Relaxed structures: Cmcm ScGe(010) on Pm-3m NbIr3(100)

1 cell of ScGe(010) on 1 of NbIr3(100), with [100] along [010]; the film is strained by +3.5% and −3.0% in the plane and +0.4% along its normal. The learned potential PET-MAD placed the film on the substrate, for up to three pairs of terminations. DFT then relaxed up to 6 Å on each side of the interface, with the rest of the substrate held and the rest of the film rigid, and the same atoms of each slab alone.

The interface (6 Ge, 9 Ir, 3 Nb and 6 Sc atoms), relaxed in r2SCAN+rVV10:
24
Lattice="3.8878 0 0 0 3.8878 0 0 0 38.4" pbc="T T F"
Ir 1.947 1.939 7.103
Nb 0.006 3.886 7.085
Ir 0.002 1.939 8.971
Ir 1.946 3.886 8.971
Ir 1.944 1.942 10.933
Nb 0.002 0 10.982
Ir 0.001 1.942 12.883
Ir 1.945 3.887 12.881
Ir 1.946 1.943 14.849
Nb 0.001 3.887 14.849
Ir 1.945 3.887 16.749
Ir 0.002 1.943 16.758
Ge 1.944 1.943 18.444
Sc 3.881 3.887 18.787
Ge 1.905 3.887 20.978
Sc 3.846 1.943 21.444
Sc 1.909 3.886 23.716
Ge 3.852 1.944 24.205
Ge 3.851 3.886 26.013
Sc 1.907 1.942 26.5
Sc 3.854 3.882 28.761
Ge 1.908 1.941 29.233
Ge 1.91 3.881 31.15
Sc 3.852 1.939 31.391

The strained slab of Cmcm ScGe(010) alone (6 Ge and 6 Sc atoms), relaxed in r2SCAN+rVV10:
12
Lattice="3.8878 0 0 0 3.8878 0 0 0 25.6" pbc="T T F"
Sc 3.849 0.003 6.51
Ge 1.906 1.948 6.714
Ge 1.905 3.887 8.693
Sc 3.849 1.943 9.141
Sc 1.905 3.884 11.41
Ge 3.848 1.941 11.899
Ge 3.847 3.883 13.707
Sc 1.904 1.94 14.194
Sc 3.85 3.88 16.455
Ge 1.904 1.939 16.926
Ge 1.906 3.879 18.844
Sc 3.848 1.937 19.084

The interface (6 Ge, 9 Ir, 3 Nb and 6 Sc atoms), relaxed in r2SCAN+rVV10:
24
Lattice="3.8878 0 0 0 3.8878 0 0 0 38.4" pbc="T T F"
Ir 0.003 1.945 7.029
Ir 1.948 3.885 7.029
Nb 0.002 0.001 8.793
Ir 1.943 1.942 8.853
Ir 3.887 1.942 10.831
Ir 1.943 3.887 10.831
Nb 3.887 3.887 12.69
Ir 1.944 1.943 12.765
Ir 3.887 1.943 14.729
Ir 1.943 3.887 14.734
Nb 3.887 3.887 16.52
Ir 1.944 1.943 16.699
Ge 1.943 3.887 18.49
Sc 3.886 1.943 18.928
Ge 1.939 1.944 21.043
Sc 3.882 0 21.545
Sc 1.939 1.943 23.791
Ge 3.883 0 24.28
Ge 3.881 1.942 26.087
Sc 1.938 3.886 26.575
Sc 3.885 1.939 28.836
Ge 1.939 3.885 29.307
Ge 1.94 1.938 31.224
Sc 3.882 3.883 31.465
